Relaxed structures from a DFT study of AlH(N(CH3)2)2 adsorbed on Al-terminated Al3Ti(110)

They can include metastable forms and reference structures, such as a clean host or a free molecule. Learned potentials proposed many of the starting structures, and made any amorphous part.

A slab (Al67C4H13N2Ti18), relaxed in rev-vdW-DF2 with the first 48 atoms held:
104
Lattice="10.842 0 0 -2.7105 12.9145 0 0 0 25" pbc="T T F"
Al 1.355 2.152 6
Al 4.066 2.152 6
Al 6.776 2.152 6
Al 9.487 2.152 6
Al -1.355 6.457 6
Al 1.355 6.457 6
Al 4.066 6.457 6
Al 6.776 6.457 6
Al -1.355 10.762 6
Al 1.355 10.762 6
Al 4.066 10.762 6
Al 6.776 10.762 6
Al 0 0 7.355
Ti 2.711 0 7.355
Al 5.421 0 7.355
Ti 8.132 0 7.355
Ti 0 4.305 7.355
Al 2.71 4.305 7.355
Ti 5.421 4.305 7.355
Al 8.132 4.305 7.355
Al 0 8.61 7.355
Ti 2.711 8.61 7.355
Al 5.421 8.61 7.355
Ti 8.131 8.61 7.355
Al 1.355 2.152 8.71
Al 4.066 2.152 8.71
Al 6.776 2.152 8.71
Al 9.487 2.152 8.71
Al -1.355 6.457 8.71
Al 1.355 6.457 8.71
Al 4.066 6.457 8.71
Al 6.776 6.457 8.71
Al -1.355 10.762 8.71
Al 1.355 10.762 8.71
Al 4.066 10.762 8.71
Al 6.776 10.762 8.71
Ti 0 0 10.066
Al 2.711 0 10.066
Ti 5.421 0 10.066
Al 8.132 0 10.066
Al 0 4.305 10.066
Ti 2.71 4.305 10.066
Al 5.421 4.305 10.066
Ti 8.132 4.305 10.066
Ti 0 8.61 10.066
Al 2.711 8.61 10.066
Ti 5.421 8.61 10.066
Al 8.131 8.61 10.066
Al 1.353 2.15 11.378
Al 6.781 2.148 11.434
Al 9.493 2.139 11.384
Al 4.063 2.163 11.393
Al -1.353 6.462 11.403
Al 1.355 6.465 11.383
Al 6.779 6.459 11.37
Al -1.356 10.76 11.409
Al 1.355 10.764 11.414
Al 4.064 10.76 11.42
Al 6.772 10.756 11.412
Al 4.07 6.46 11.451
Ti 5.44 4.303 12.712
Ti 2.704 0.01 12.778
Ti 8.137 0.007 12.798
Ti 0.006 4.303 12.763
Ti 2.704 8.596 12.806
Ti 8.128 8.601 12.785
Al 2.715 4.321 12.911
Al 8.157 4.26 12.888
Al 8.13 12.886 12.945
Al -0.007 8.624 12.957
Al 5.41 8.561 13.033
Al 5.435 0.061 13.059
Al 1.317 2.147 14.007
Al 9.511 2.134 14.013
Al 6.8 6.398 13.964
Al 9.484 6.449 14.045
Al 1.329 6.475 14.012
Al 3.986 2.136 14.094
Al -1.354 10.765 14.066
Al 1.358 10.766 14.063
Al 4.062 10.76 14.071
Al 6.767 10.761 14.064
Al 6.833 2.221 14.226
Al 4.043 6.387 14.261
Al 5.177 4.076 15.365
H 4.001 2.789 15.74
H 8.058 4.485 16.01
N 6.584 2.958 16.172
N 4.269 5.601 16.197
H 2.374 4.636 16.266
H 6.061 6.689 16.587
C 7.76 3.678 16.697
H 5.363 1.314 16.758
H 8.623 2.997 16.817
C 2.999 5.292 16.889
C 6.221 1.89 17.128
H 2.435 6.22 17.094
C 5.092 6.467 17.066
H 7.072 1.197 17.261
H 4.583 7.429 17.253
H 7.536 4.119 17.686
H 3.19 4.782 17.851
H 5.288 5.982 18.04
H 5.963 2.314 18.116

A slab (Al67C4H13N2Ti18), relaxed in rev-vdW-DF2 with the first 48 atoms held:
104
Lattice="10.842 0 0 -2.7105 12.9145 0 0 0 25" pbc="T T F"
Al 1.355 2.152 6
Al 4.066 2.152 6
Al 6.776 2.152 6
Al 9.487 2.152 6
Al -1.355 6.457 6
Al 1.355 6.457 6
Al 4.066 6.457 6
Al 6.776 6.457 6
Al -1.355 10.762 6
Al 1.355 10.762 6
Al 4.066 10.762 6
Al 6.776 10.762 6
Al 0 0 7.355
Ti 2.711 0 7.355
Al 5.421 0 7.355
Ti 8.132 0 7.355
Ti 0 4.305 7.355
Al 2.71 4.305 7.355
Ti 5.421 4.305 7.355
Al 8.132 4.305 7.355
Al 0 8.61 7.355
Ti 2.711 8.61 7.355
Al 5.421 8.61 7.355
Ti 8.131 8.61 7.355
Al 1.355 2.152 8.71
Al 4.066 2.152 8.71
Al 6.776 2.152 8.71
Al 9.487 2.152 8.71
Al -1.355 6.457 8.71
Al 1.355 6.457 8.71
Al 4.066 6.457 8.71
Al 6.776 6.457 8.71
Al -1.355 10.762 8.71
Al 1.355 10.762 8.71
Al 4.066 10.762 8.71
Al 6.776 10.762 8.71
Ti 0 0 10.066
Al 2.711 0 10.066
Ti 5.421 0 10.066
Al 8.132 0 10.066
Al 0 4.305 10.066
Ti 2.71 4.305 10.066
Al 5.421 4.305 10.066
Ti 8.132 4.305 10.066
Ti 0 8.61 10.066
Al 2.711 8.61 10.066
Ti 5.421 8.61 10.066
Al 8.131 8.61 10.066
Al 6.769 2.146 11.409
Al 1.352 2.158 11.413
Al 4.06 2.152 11.412
Al 9.481 2.155 11.411
Al -1.352 6.457 11.372
Al 4.068 6.457 11.366
Al 6.779 6.453 11.407
Al -1.352 10.764 11.37
Al 1.36 10.755 11.449
Al 4.067 10.761 11.369
Al 6.779 10.767 11.408
Al 1.361 6.464 11.451
Ti -0.012 4.318 12.787
Ti 5.417 4.302 12.779
Ti 2.736 8.61 12.793
Ti 8.141 8.61 12.766
Ti -0.011 12.908 12.786
Ti 5.417 12.912 12.779
Al 5.458 8.612 12.907
Al 10.83 0.025 12.956
Al 2.702 4.347 13
Al 8.118 4.283 12.953
Al 0.015 8.609 12.975
Al 2.701 12.87 12.997
Al 9.453 6.435 13.986
Al 4.107 6.497 13.969
Al 4.11 10.723 13.971
Al -1.389 10.787 13.984
Al 4.055 2.142 14.063
Al 6.766 2.147 14.062
Al 1.351 2.162 14.067
Al 9.483 2.158 14.069
Al 6.779 6.46 14.059
Al 6.78 10.76 14.062
Al 1.332 6.463 14.237
Al 1.331 10.756 14.232
Al 2.527 8.612 15.685
N 1.517 6.925 16.182
N 1.512 10.297 16.178
H 3.418 5.973 16.427
H -0.497 7.579 16.407
H -0.496 9.623 16.399
H 3.405 11.267 16.423
H 3.758 8.615 16.733
H 2.017 4.981 16.913
C 2.425 6.007 16.907
C 0.248 6.967 16.933
C 0.241 10.247 16.923
C 2.412 11.222 16.903
H 1.994 12.245 16.908
H -0.169 5.949 17.041
H -0.186 11.262 17.023
H 2.574 6.347 17.946
H 0.398 7.386 17.944
H 0.391 9.837 17.938
H 2.563 10.885 17.942
